Relaxed point defects in Sc2O3 (Pnma)

Each is one defect in a periodic cell, named by the atoms that it adds and removes. Nearby atoms may have rearranged, and its site needn't be the most stable one. Unless it was free, the lattice is the bulk crystal's, which may come from another functional.

One Sc vacancy (O72Sc47, charge -3), loosely relaxed in r2SCAN:
119
Lattice="5.6126 -9.1469 0 5.6126 9.1469 0 0 0 12.0669" pbc="T T T"
Sc 4.153 -3.804 0.573
Sc 4.181 -0.771 0.557
Sc 9.783 -0.769 0.611
Sc 4.181 2.293 0.557
Sc 9.784 2.293 0.611
Sc 4.154 5.328 0.573
O 6.326 -6.732 0.692
O 0.713 -0.892 0.691
O 6.351 -3.799 0.752
O 6.37 -0.761 0.786
O 6.371 2.284 0.787
O 6.35 5.322 0.754
O 2.942 -2.278 1.199
O 8.531 -2.316 1.204
O 3.021 0.761 1.23
O 2.944 3.801 1.199
O 8.532 3.839 1.204
O 8.612 0.762 1.332
Sc 6.595 -5.505 2.356
Sc 6.565 -2.352 2.383
Sc 6.567 3.876 2.385
Sc 6.593 7.028 2.356
Sc 6.591 0.761 2.523
O 4.809 -0.75 2.647
O 4.809 2.273 2.648
O 4.804 -6.702 2.654
O 4.82 -3.771 2.651
O 10.417 -0.921 2.654
O 4.82 5.293 2.652
O 7.629 -3.832 3.369
O 7.626 -0.86 3.368
Sc 3.47 0.761 3.351
O 7.627 2.381 3.368
O 7.63 5.357 3.37
O 2.09 -0.89 3.45
O 2.09 2.411 3.45
Sc 3.741 -5.289 3.628
Sc 9.356 -2.333 3.627
Sc 9.699 0.762 3.579
Sc 3.773 -2.25 3.661
Sc 3.771 3.773 3.663
O 5.867 0.761 4.727
O 5.735 -2.294 4.813
O 5.734 3.816 4.812
O 5.714 -8.385 4.907
O 5.711 -5.335 4.859
O 5.713 6.857 4.861
O 9.171 -0.767 5.244
O 9.172 2.289 5.245
O 3.543 -3.792 5.265
O 3.582 -0.752 5.289
O 3.582 2.275 5.29
O 3.544 5.317 5.265
Sc 6.945 -3.823 5.442
Sc 6.993 -0.765 5.424
Sc 6.993 2.288 5.424
Sc 6.945 5.343 5.442
Sc 6.968 -6.853 5.457
Sc 1.356 -0.768 5.457
Sc 4.284 -5.342 6.607
Sc 4.285 -2.27 6.623
Sc 4.275 0.76 6.552
Sc 9.89 0.76 6.62
Sc 4.284 3.794 6.623
Sc 4.284 6.867 6.607
O 7.659 -5.34 6.834
O 2.047 -2.283 6.832
O 7.668 -2.302 6.819
O 2.046 0.763 6.835
O 7.686 0.762 6.828
O 7.668 3.823 6.82
O 5.463 -3.809 7.338
O 5.492 -0.752 7.318
O 5.491 2.275 7.316
O 5.463 5.333 7.339
O 5.462 -6.863 7.351
O 5.463 8.385 7.352
Sc 7.446 -3.811 8.44
Sc 7.447 -0.759 8.431
Sc 7.445 2.282 8.432
Sc 7.448 5.333 8.441
Sc 1.83 -0.741 8.467
Sc 1.828 2.265 8.469
O 3.571 -5.349 8.683
O 3.575 -2.277 8.688
O 9.183 -2.276 8.684
O 3.579 0.763 8.674
O 9.179 0.763 8.713
O 3.575 3.801 8.689
O 6.386 -5.341 9.403
O 6.389 -2.277 9.401
O 0.75 0.761 9.442
O 6.394 0.761 9.412
O 6.39 3.801 9.401
O 6.387 6.865 9.401
Sc 4.639 -3.82 9.647
Sc 4.637 -0.757 9.647
Sc 4.639 2.281 9.648
Sc 4.641 5.343 9.65
Sc 4.642 -6.867 9.674
Sc 10.253 -0.756 9.673
O 2.666 -3.819 10.736
O 8.278 -3.805 10.738
O 8.285 -0.751 10.806
O 2.67 -0.738 10.8
O 2.672 2.262 10.799
O 8.285 2.275 10.806
O 4.829 -5.302 11.233
O 4.829 6.827 11.233
O 4.867 -2.282 11.252
O 4.887 0.761 11.256
O 10.466 0.761 11.321
O 4.867 3.803 11.253
Sc 7.086 -5.333 11.45
Sc 1.473 -2.295 11.449
Sc 7.097 -2.289 11.483
Sc 7.079 0.762 11.516
Sc 7.097 3.813 11.483
Sc 1.452 0.763 11.72

One interstitial O atom (O73Sc48, charge -2), loosely relaxed in r2SCAN:
121
Lattice="5.6126 -9.1469 0 5.6126 9.1469 0 0 0 12.0669" pbc="T T T"
Sc 4.169 -3.792 0.527
Sc 4.149 -0.737 0.537
Sc 9.78 -0.714 0.53
Sc 4.147 5.383 0.541
Sc 4.19 -6.823 0.601
Sc 4.159 2.324 0.586
O 6.384 -3.726 0.714
O 0.773 -0.782 0.712
O 6.375 -0.68 0.709
O 6.375 5.327 0.712
O 6.42 -6.829 0.807
O 6.376 2.324 0.753
O 2.956 -2.302 1.127
O 8.559 -2.202 1.121
O 8.564 0.816 1.184
O 8.563 3.83 1.183
O 2.947 0.784 1.261
O 2.938 3.862 1.258
Sc 6.671 -5.176 2.267
Sc 6.608 -2.12 2.296
Sc 1.069 0.663 2.264
Sc 6.612 6.761 2.301
Sc 6.65 0.836 2.365
Sc 6.652 3.805 2.359
O 4.904 -3.83 2.641
O 4.887 -0.778 2.613
O 10.513 -0.666 2.638
O 4.863 2.329 2.639
O 4.883 5.429 2.613
O 4.92 -6.817 2.711
O 7.729 -3.328 3.315
O 2.116 -1.161 3.311
O 7.7 -0.622 3.325
O 7.702 2.323 3.337
O 7.696 5.267 3.326
Sc 3.819 -2.311 3.637
Sc 9.431 -2.182 3.643
Sc 3.827 -5.314 3.697
Sc 3.931 0.75 3.711
Sc 9.444 0.824 3.694
Sc 3.928 3.904 3.717
O 7.594 -5.595 3.921
O 1.986 1.104 3.917
O 5.832 0.783 4.747
O 5.72 -2.289 4.824
O 5.828 3.865 4.757
O 5.723 6.936 4.818
O 5.488 -8.369 5.028
O 5.488 -5.279 5.026
Sc 7.021 -3.884 5.237
Sc 1.406 -0.617 5.234
O 3.494 -3.714 5.268
O 9.108 -0.784 5.271
O 3.631 -0.701 5.252
O 3.72 2.322 5.314
O 9.066 2.324 5.302
O 3.632 5.354 5.259
Sc 6.896 -6.823 5.397
Sc 6.961 -0.779 5.43
Sc 6.961 5.428 5.432
Sc 6.955 2.323 5.472
Sc 4.278 -2.243 6.609
Sc 4.269 0.81 6.65
Sc 4.271 3.838 6.647
Sc 4.275 6.89 6.614
Sc 4.231 -5.291 6.667
Sc 9.84 0.79 6.668
O 7.627 -5.307 6.799
O 7.633 -2.336 6.773
O 2.024 -2.161 6.77
O 2.016 0.806 6.797
O 7.638 0.757 6.842
O 7.641 3.888 6.843
O 5.468 -0.728 7.344
O 5.471 5.376 7.344
O 5.399 -6.824 7.438
O 5.502 2.323 7.351
O 5.369 -3.769 7.465
O 5.369 8.416 7.466
Sc 7.392 -3.773 8.329
Sc 1.776 -0.73 8.326
Sc 7.429 -0.724 8.432
Sc 1.798 2.324 8.394
Sc 7.427 5.371 8.429
Sc 7.435 2.321 8.464
O 3.521 -5.309 8.729
O 9.144 -2.276 8.673
O 3.531 -2.227 8.671
O 3.553 0.814 8.674
O 9.134 0.808 8.73
O 3.556 3.831 8.673
O 6.392 -5.295 9.408
O 6.39 -2.245 9.39
O 0.78 0.795 9.408
O 6.359 0.791 9.417
O 6.363 3.855 9.417
O 6.391 6.891 9.392
Sc 4.633 -6.824 9.639
Sc 4.64 -3.767 9.596
Sc 4.613 -0.727 9.628
Sc 10.249 -0.735 9.599
Sc 4.616 5.37 9.629
Sc 4.621 2.323 9.659
O 2.693 -3.787 10.749
O 8.299 -0.712 10.745
O 8.309 -3.786 10.793
O 2.699 -0.716 10.798
O 2.668 2.322 10.788
O 8.276 2.326 10.76
O 4.874 -2.243 11.236
O 4.871 6.883 11.237
O 4.89 -5.327 11.276
O 4.841 0.823 11.273
O 10.498 0.819 11.276
O 4.84 3.823 11.274
Sc 7.089 -5.296 11.419
Sc 1.5 -2.265 11.422
Sc 7.113 -2.237 11.422
Sc 1.475 0.794 11.418
Sc 7.094 0.808 11.446
Sc 7.096 3.844 11.447

One interstitial O atom (O73Sc48, charge -1, atomic moments summing to 0.9 μB), loosely relaxed in r2SCAN:
121
Lattice="5.6126 -9.1469 0 5.6126 9.1469 0 0 0 12.0669" pbc="T T T"
Sc 4.148 -3.779 0.528
Sc 4.142 -0.728 0.545
Sc 9.761 -0.72 0.528
Sc 4.142 5.378 0.545
Sc 4.157 2.327 0.579
Sc 9.79 2.324 0.585
O 6.369 -3.726 0.715
O 0.757 -0.772 0.715
O 6.372 -0.692 0.73
O 6.373 5.34 0.73
O 6.403 -6.823 0.783
O 6.381 2.324 0.756
O 2.946 -2.278 1.173
O 8.559 -2.22 1.177
O 2.917 0.795 1.206
O 8.563 0.812 1.207
O 8.564 3.835 1.208
O 2.917 3.857 1.202
Sc 6.642 -5.18 2.235
Sc 1.031 0.681 2.234
Sc 6.583 -2.155 2.333
Sc 6.585 6.801 2.33
Sc 6.664 0.826 2.356
Sc 6.662 3.821 2.36
O 4.879 -3.809 2.635
O 4.869 -0.774 2.619
O 10.493 -0.69 2.636
O 4.861 2.325 2.635
O 4.87 5.423 2.619
O 4.927 -6.823 2.7
O 7.668 -3.501 3.329
O 2.059 -1.008 3.327
O 7.687 -0.679 3.33
O 7.711 2.322 3.34
O 7.687 5.326 3.33
Sc 3.779 -2.292 3.623
Sc 9.39 -2.207 3.619
Sc 3.834 -5.31 3.681
Sc 3.975 0.752 3.733
Sc 9.45 0.811 3.683
Sc 3.97 3.897 3.732
O 7.643 -5.8 3.829
O 2.03 1.269 3.844
O 5.849 0.786 4.735
O 5.85 3.861 4.732
O 5.723 -2.274 4.804
O 5.721 6.922 4.807
O 5.53 -8.382 4.995
O 5.535 -5.265 4.989
Sc 6.99 -3.842 5.321
O 3.504 -3.72 5.261
O 9.114 -0.78 5.26
Sc 1.379 -0.655 5.319
O 3.611 -0.696 5.25
O 3.749 2.324 5.337
O 9.1 2.324 5.29
O 3.607 5.343 5.251
Sc 6.964 -0.77 5.441
Sc 6.962 5.417 5.441
Sc 6.865 -6.825 5.479
Sc 6.983 2.324 5.461
Sc 4.279 -2.24 6.606
Sc 4.279 6.889 6.605
Sc 4.241 -5.288 6.657
Sc 4.277 0.813 6.668
Sc 9.852 0.786 6.659
Sc 4.276 3.836 6.667
O 7.636 -5.307 6.808
O 7.641 -2.332 6.779
O 2.029 -2.168 6.778
O 2.025 0.805 6.809
O 7.649 0.769 6.835
O 7.65 3.878 6.834
O 5.484 -0.73 7.325
O 5.484 5.377 7.323
O 5.422 -6.824 7.395
O 5.396 -3.766 7.426
O 5.501 2.324 7.384
O 5.395 8.412 7.43
Sc 7.411 -3.769 8.367
Sc 1.8 -0.733 8.366
Sc 7.432 -0.726 8.431
Sc 1.814 2.322 8.43
Sc 7.433 5.369 8.431
Sc 7.44 2.322 8.458
O 3.535 -5.307 8.72
O 9.154 -2.267 8.67
O 3.543 -2.235 8.669
O 3.562 0.804 8.679
O 9.146 0.806 8.722
O 3.561 3.844 8.679
O 6.383 -5.294 9.401
O 6.385 -2.242 9.396
O 0.77 0.793 9.4
O 6.373 0.784 9.418
O 6.373 3.861 9.417
O 6.385 6.887 9.395
Sc 4.632 -6.825 9.646
Sc 4.643 -3.77 9.601
Sc 4.621 -0.731 9.641
Sc 10.253 -0.733 9.601
Sc 4.622 5.377 9.642
Sc 4.635 2.323 9.652
O 2.655 2.325 10.743
O 2.69 -3.781 10.766
O 8.297 -3.772 10.776
O 2.684 -0.724 10.776
O 8.301 -0.717 10.768
O 8.278 2.325 10.769
O 4.862 -2.234 11.246
O 4.864 6.881 11.246
O 4.88 -5.316 11.273
O 4.843 0.821 11.271
O 10.492 0.816 11.272
O 4.844 3.827 11.27
Sc 7.094 -5.292 11.412
Sc 1.486 -2.262 11.433
Sc 7.097 -2.236 11.434
Sc 1.48 0.796 11.41
Sc 7.089 0.803 11.449
Sc 7.089 3.846 11.45

One interstitial Sc atom (O72Sc49, charge +3), loosely relaxed in r2SCAN:
121
Lattice="5.6126 -9.1469 0 5.6126 9.1469 0 0 0 12.0669" pbc="T T T"
Sc 10.027 -0.764 0.039
Sc 4.23 -6.778 0.509
Sc 4.231 5.248 0.509
Sc 4.144 -3.792 0.559
Sc 4.129 -0.764 0.607
Sc 4.145 2.264 0.559
O 6.381 -6.858 0.743
O 0.734 -0.764 0.706
O 6.381 5.33 0.743
O 6.346 -3.846 0.839
O 6.346 2.318 0.839
O 8.683 -2.332 0.88
O 6.429 -0.766 0.942
O 8.682 0.803 0.881
O 2.886 -2.281 1.224
O 2.887 0.753 1.224
O 2.967 3.809 1.27
O 8.581 3.809 1.27
Sc 8.238 -0.764 1.804
Sc 0.923 0.779 2.283
Sc 6.536 6.839 2.282
Sc 6.654 -5.358 2.356
Sc 6.655 3.831 2.356
O 4.846 -6.875 2.636
O 10.228 -0.763 2.588
O 4.847 5.347 2.637
O 4.729 -3.762 2.681
Sc 6.239 -2.42 2.739
O 4.692 -0.764 2.702
Sc 6.242 0.891 2.74
O 4.73 2.232 2.681
O 1.898 -0.765 3.348
O 7.637 -3.773 3.386
O 1.982 2.226 3.358
O 7.636 2.246 3.386
O 7.595 5.392 3.358
O 7.472 -0.764 3.533
Sc 3.797 -5.316 3.637
Sc 3.8 3.787 3.637
Sc 3.555 -2.268 3.652
Sc 3.553 0.74 3.651
Sc 9.533 -2.386 3.852
Sc 9.53 0.859 3.852
O 5.732 -5.328 4.745
O 5.732 3.799 4.747
O 5.702 -8.384 4.827
O 5.704 -2.312 4.785
O 5.703 0.783 4.784
O 5.702 6.854 4.829
O 3.517 -3.827 5.226
O 3.483 -0.763 5.213
O 3.516 2.299 5.225
O 9.158 -0.765 5.3
O 9.168 2.313 5.288
O 3.555 5.306 5.287
Sc 6.928 -6.842 5.463
Sc 6.943 -3.834 5.508
Sc 1.297 -0.764 5.502
Sc 6.944 2.303 5.508
Sc 6.929 5.314 5.464
Sc 6.924 -0.764 5.599
Sc 4.267 -5.32 6.622
Sc 4.284 -2.296 6.585
Sc 4.285 0.769 6.585
Sc 4.267 3.79 6.622
Sc 9.858 0.78 6.673
Sc 4.245 6.838 6.673
O 7.652 -5.35 6.815
O 2.065 -2.293 6.794
O 2.065 0.765 6.793
O 7.652 3.822 6.814
O 7.664 -2.312 6.851
O 7.665 0.782 6.851
O 5.482 -0.764 7.24
O 5.466 -6.853 7.322
O 5.482 -3.811 7.284
O 5.484 2.283 7.285
O 5.464 5.325 7.323
O 5.47 8.382 7.309
Sc 2.007 -0.763 8.413
Sc 1.868 2.277 8.405
Sc 7.481 5.34 8.404
Sc 7.451 -3.831 8.468
Sc 7.452 2.301 8.468
Sc 7.506 -0.764 8.55
O 3.581 -5.305 8.659
O 3.621 -2.27 8.67
O 9.229 -2.283 8.674
O 3.621 0.742 8.67
O 9.23 0.754 8.674
O 3.581 3.776 8.66
Sc 10.467 -0.765 9.341
O 0.884 0.72 9.327
O 6.499 6.899 9.327
O 6.387 -5.37 9.392
O 6.372 -2.296 9.406
O 6.372 0.768 9.406
O 6.387 3.842 9.391
Sc 4.687 -6.823 9.569
Sc 4.647 -3.801 9.64
Sc 4.647 2.271 9.64
Sc 4.688 5.294 9.568
Sc 4.693 -0.764 9.687
O 8.257 -3.84 10.704
O 8.235 -0.765 10.716
O 8.256 2.312 10.704
O 2.714 -3.822 10.778
O 2.742 -0.765 10.781
O 2.714 2.294 10.779
O 10.589 0.848 11.111
O 4.976 6.77 11.111
O 4.875 -5.298 11.246
O 4.875 3.768 11.245
O 4.896 -2.259 11.323
O 4.897 0.729 11.324
Sc 7.084 -5.337 11.447
Sc 1.554 -2.302 11.399
Sc 1.554 0.772 11.399
Sc 7.084 3.809 11.447
Sc 7.077 -2.34 11.466
Sc 7.077 0.811 11.467

O in place of one Sc atom (O73Sc47, charge +1, atomic moments summing to 1.8 μB), loosely relaxed in r2SCAN:
120
Lattice="5.6126 -9.1469 0 5.6126 9.1469 0 0 0 12.0669" pbc="T T T"
Sc 4.112 -3.769 0.582
Sc 9.741 -0.812 0.638
Sc 4.248 -0.75 0.619
Sc 4.248 2.276 0.62
Sc 9.741 2.338 0.638
Sc 4.111 5.292 0.581
O 6.333 -3.803 0.75
O 6.333 5.33 0.749
O 6.288 -6.784 0.797
O 0.674 -0.838 0.797
O 6.4 -0.762 0.785
O 6.4 2.287 0.783
O 8.526 -2.326 1.24
O 2.925 -2.233 1.218
O 2.924 3.757 1.218
O 8.525 3.851 1.242
O 8.585 0.763 1.287
O 3.161 0.763 1.454
Sc 1.227 0.762 1.981
Sc 6.59 -2.302 2.399
Sc 6.655 0.762 2.442
Sc 6.588 3.826 2.397
Sc 6.535 -5.359 2.46
Sc 6.536 6.884 2.461
O 4.8 -6.791 2.684
O 4.828 -3.791 2.656
O 4.899 -0.812 2.682
O 10.412 -0.832 2.684
O 4.899 2.337 2.682
O 4.828 5.318 2.656
O 7.648 -3.819 3.385
O 7.657 -0.794 3.386
O 2.023 -0.75 3.359
O 2.023 2.274 3.359
O 7.657 2.32 3.386
O 7.647 5.341 3.385
Sc 3.779 -2.278 3.647
Sc 3.803 0.763 3.616
Sc 9.516 0.762 3.637
Sc 3.783 3.804 3.646
Sc 3.756 -5.317 3.667
Sc 9.366 -2.305 3.668
O 5.753 -5.319 4.755
O 5.735 -2.296 4.824
O 5.763 0.762 4.762
O 5.737 3.821 4.826
O 5.75 6.844 4.756
O 5.67 -8.385 4.865
O 3.56 -0.763 5.247
O 3.559 2.289 5.246
O 3.557 -3.806 5.276
O 9.16 -0.789 5.279
O 9.161 2.316 5.277
O 3.557 5.329 5.276
Sc 6.93 -6.87 5.387
Sc 1.318 -0.754 5.386
Sc 6.964 -0.766 5.449
Sc 6.963 2.289 5.45
Sc 6.96 -3.81 5.461
Sc 6.961 5.338 5.46
Sc 4.253 -5.323 6.636
Sc 4.278 -2.282 6.621
Sc 4.266 0.764 6.588
Sc 9.888 0.764 6.607
Sc 4.278 3.806 6.622
Sc 4.253 6.847 6.636
O 7.648 -5.344 6.815
O 2.037 -2.278 6.816
O 7.651 -2.295 6.843
O 2.035 0.762 6.774
O 7.661 0.762 6.815
O 7.65 3.821 6.842
O 5.468 -6.843 7.311
O 5.459 -0.752 7.349
O 5.46 2.278 7.349
O 5.467 8.368 7.311
O 5.448 -3.809 7.386
O 5.447 5.333 7.387
Sc 1.801 -0.76 8.328
Sc 1.802 2.285 8.327
Sc 7.487 -0.762 8.426
Sc 7.488 2.287 8.424
Sc 7.409 -3.827 8.462
Sc 7.409 5.353 8.462
O 3.565 -5.322 8.704
O 9.178 -2.298 8.704
O 3.541 -2.213 8.72
O 3.557 0.763 8.661
O 9.181 0.762 8.687
O 3.54 3.739 8.721
O 0.635 0.763 9.305
O 6.403 -5.418 9.443
O 6.391 -2.274 9.426
O 6.412 0.764 9.399
O 6.392 3.799 9.425
O 6.403 6.943 9.443
Sc 4.659 -6.831 9.648
Sc 10.273 -0.791 9.648
Sc 4.732 -0.732 9.573
Sc 4.731 2.258 9.572
Sc 4.585 -3.773 9.674
Sc 4.587 5.298 9.673
O 8.24 -3.868 10.781
O 2.627 -3.753 10.78
O 8.312 -0.758 10.798
O 2.677 -0.456 10.827
O 2.677 1.981 10.828
O 8.311 2.283 10.799
O 1.992 0.763 11.126
O 10.309 0.763 11.242
O 4.823 -5.295 11.27
O 4.796 -2.211 11.252
O 4.911 0.763 11.276
O 4.797 3.736 11.25
O 4.823 6.82 11.271
Sc 6.993 -5.389 11.543
Sc 7.09 -2.302 11.479
Sc 1.381 -2.232 11.542
Sc 7.101 0.762 11.491
Sc 7.089 3.828 11.479

O in place of one Sc atom (O73Sc47, charge -1), loosely relaxed in r2SCAN:
120
Lattice="5.6126 -9.1469 0 5.6126 9.1469 0 0 0 12.0669" pbc="T T T"
Sc 4.11 -3.792 0.58
Sc 4.244 -0.757 0.61
Sc 9.759 -0.761 0.613
Sc 4.245 2.284 0.611
Sc 9.759 2.286 0.614
Sc 4.108 5.317 0.582
O 6.338 -6.756 0.842
O 6.333 -3.828 0.761
O 0.723 -0.865 0.843
O 6.381 -0.761 0.781
O 6.383 2.286 0.781
O 6.333 5.354 0.76
O 8.517 -2.306 1.229
O 2.949 -2.237 1.22
O 2.946 3.762 1.219
O 8.518 3.832 1.232
O 8.552 0.763 1.325
O 3.236 0.763 1.543
Sc 1.289 0.761 1.953
Sc 6.585 -2.303 2.39
Sc 6.664 0.761 2.433
Sc 6.586 3.827 2.388
Sc 6.524 -5.365 2.471
Sc 6.522 6.89 2.47
O 4.789 -6.795 2.676
O 4.82 -3.796 2.655
O 4.911 -0.833 2.69
O 10.399 -0.827 2.675
O 4.912 2.358 2.689
O 4.82 5.321 2.657
O 7.644 -3.813 3.381
O 2.032 -0.76 3.37
O 7.644 -0.805 3.391
O 2.031 2.283 3.372
O 7.644 2.329 3.39
O 7.643 5.338 3.379
Sc 3.776 -2.279 3.641
Sc 3.823 0.763 3.633
Sc 9.516 0.763 3.633
Sc 3.777 3.804 3.644
Sc 3.743 -5.321 3.651
Sc 9.353 -2.3 3.652
O 5.748 -5.319 4.743
O 5.748 6.842 4.744
O 5.732 -2.299 4.835
O 5.768 0.762 4.763
O 5.733 3.822 4.834
O 5.669 -8.384 4.856
O 3.566 -0.766 5.249
O 3.55 -3.808 5.265
O 9.15 -0.786 5.268
O 3.566 2.292 5.251
O 9.149 2.313 5.267
O 3.549 5.333 5.266
Sc 6.924 -6.866 5.414
Sc 1.312 -0.755 5.41
Sc 6.95 -3.816 5.465
Sc 6.961 -0.766 5.466
Sc 6.962 2.29 5.466
Sc 6.952 5.339 5.463
Sc 4.25 -5.331 6.637
Sc 4.266 -2.283 6.627
Sc 4.262 0.761 6.603
Sc 9.896 0.764 6.611
Sc 4.268 3.809 6.629
Sc 4.25 6.856 6.638
O 7.658 -5.335 6.82
O 2.043 -2.286 6.818
O 7.654 -2.298 6.847
O 2.046 0.762 6.768
O 7.659 0.762 6.822
O 7.655 3.822 6.846
O 5.484 -6.83 7.229
O 5.484 8.356 7.227
O 5.452 -3.816 7.349
O 5.462 -0.762 7.34
O 5.462 2.286 7.34
O 5.454 5.342 7.35
Sc 1.76 -0.715 8.388
Sc 1.761 2.239 8.391
Sc 7.419 -3.846 8.458
Sc 7.494 -0.776 8.465
Sc 7.496 2.299 8.463
Sc 7.423 5.372 8.457
O 3.577 0.762 8.63
O 3.579 -5.35 8.708
O 3.552 -2.253 8.723
O 9.192 -2.271 8.708
O 9.171 0.762 8.688
O 3.551 3.781 8.722
O 0.62 0.762 9.238
O 6.377 -5.391 9.439
O 6.372 -2.311 9.407
O 6.384 0.764 9.392
O 6.376 3.836 9.406
O 6.38 6.915 9.438
Sc 4.703 -0.744 9.572
Sc 4.702 2.271 9.573
Sc 4.66 -6.915 9.734
Sc 4.607 -3.82 9.662
Sc 10.277 -0.707 9.736
Sc 4.609 5.345 9.66
O 8.217 -0.787 10.747
O 2.662 -0.512 10.702
O 2.659 2.041 10.693
O 8.253 -3.867 10.79
O 2.637 -3.752 10.791
O 8.217 2.309 10.752
O 4.824 -5.333 11.288
O 4.823 -2.24 11.258
O 2.161 0.763 11.282
O 4.883 0.765 11.272
O 10.308 0.763 11.304
O 4.826 3.768 11.258
O 4.823 6.856 11.288
Sc 7.014 -5.411 11.533
Sc 7.07 -2.315 11.468
Sc 1.399 -2.208 11.534
Sc 7.084 0.759 11.462
Sc 7.071 3.84 11.468

O in place of one Sc atom (O73Sc47, charge -3), loosely relaxed in r2SCAN:
120
Lattice="5.6126 -9.1469 0 5.6126 9.1469 0 0 0 12.0669" pbc="T T T"
Sc 4.143 -3.804 0.545
Sc 4.171 2.299 0.546
Sc 4.119 5.334 0.516
Sc 4.163 -0.757 0.573
Sc 9.782 -0.762 0.591
Sc 9.797 2.297 0.595
O 6.329 -6.724 0.685
O 6.345 -3.788 0.721
O 0.709 -0.917 0.67
O 6.38 2.266 0.745
O 6.338 5.302 0.708
O 6.37 -0.749 0.762
O 2.917 -2.293 1.136
O 8.513 -2.297 1.155
O 3.049 0.782 1.177
O 2.936 3.827 1.17
O 8.528 3.829 1.173
O 8.596 0.765 1.292
Sc 6.512 6.858 2.208
Sc 6.594 -5.475 2.335
Sc 6.602 -2.342 2.326
Sc 6.573 3.811 2.348
Sc 6.676 0.74 2.428
O 4.838 -3.793 2.633
O 4.818 -0.758 2.644
O 4.863 2.386 2.621
O 4.834 5.377 2.617
O 4.805 -6.706 2.651
O 10.421 -0.909 2.652
O 7.645 -3.778 3.346
O 7.64 -0.846 3.342
O 7.646 2.352 3.34
O 7.613 5.291 3.344
O 2.154 2.579 3.477
Sc 3.733 -5.298 3.626
O 2.049 -1.327 3.555
O 1.862 0.123 3.572
Sc 9.708 0.779 3.604
Sc 3.779 0.88 3.566
Sc 3.777 3.88 3.639
Sc 3.894 -2.291 3.711
Sc 9.356 -2.274 3.66
O 5.835 0.777 4.668
O 5.75 -2.29 4.804
O 5.725 3.84 4.807
O 5.698 -5.334 4.854
O 5.623 6.863 4.933
O 5.583 -8.326 5.027
O 3.549 -3.77 5.259
O 9.122 -0.753 5.256
O 3.624 -0.731 5.292
O 3.628 2.241 5.29
O 9.125 2.339 5.252
O 3.52 5.304 5.27
Sc 6.986 -6.865 5.391
Sc 6.945 -3.83 5.432
Sc 6.973 -0.749 5.416
Sc 6.972 2.311 5.409
Sc 6.939 5.381 5.405
Sc 1.283 -0.726 5.487
Sc 4.273 -5.328 6.604
Sc 4.27 -2.259 6.638
Sc 4.255 0.759 6.622
Sc 9.841 0.783 6.642
Sc 4.277 3.794 6.614
Sc 4.26 6.869 6.621
O 7.642 -5.374 6.799
O 2.034 -2.261 6.816
O 7.651 -2.3 6.809
O 2.022 0.779 6.833
O 7.646 0.785 6.809
O 7.641 3.858 6.799
O 5.46 -3.8 7.331
O 5.492 -0.75 7.318
O 5.478 2.284 7.327
O 5.4 -6.847 7.424
O 5.432 5.334 7.361
O 5.433 8.399 7.368
Sc 7.439 -3.805 8.426
Sc 7.435 -0.755 8.424
Sc 1.792 2.276 8.442
Sc 7.425 2.294 8.423
Sc 7.438 5.339 8.406
Sc 1.814 -0.731 8.473
O 3.547 -5.325 8.668
O 3.568 -2.27 8.678
O 9.163 -2.27 8.685
O 3.563 0.758 8.674
O 9.143 0.755 8.712
O 3.553 3.807 8.67
O 6.377 -5.315 9.39
O 6.383 -2.278 9.386
O 0.736 0.765 9.443
O 6.38 0.765 9.388
O 6.378 3.816 9.383
O 6.382 6.865 9.379
Sc 4.633 -3.817 9.632
Sc 4.614 2.288 9.65
Sc 4.64 5.346 9.612
Sc 4.627 -6.863 9.65
Sc 4.628 -0.755 9.667
Sc 10.244 -0.752 9.667
O 2.669 -3.824 10.721
O 8.274 -3.801 10.727
O 2.66 -0.732 10.763
O 8.274 -0.749 10.775
O 2.657 2.271 10.775
O 8.269 2.28 10.753
O 4.822 -5.311 11.218
O 4.859 -2.273 11.238
O 4.884 0.76 11.233
O 4.857 3.803 11.227
O 4.825 6.833 11.208
O 10.46 0.766 11.321
Sc 7.074 -5.328 11.432
Sc 1.489 -2.286 11.395
Sc 7.093 3.806 11.448
Sc 7.087 -2.281 11.451
Sc 7.075 0.765 11.462
Sc 1.468 0.766 11.734
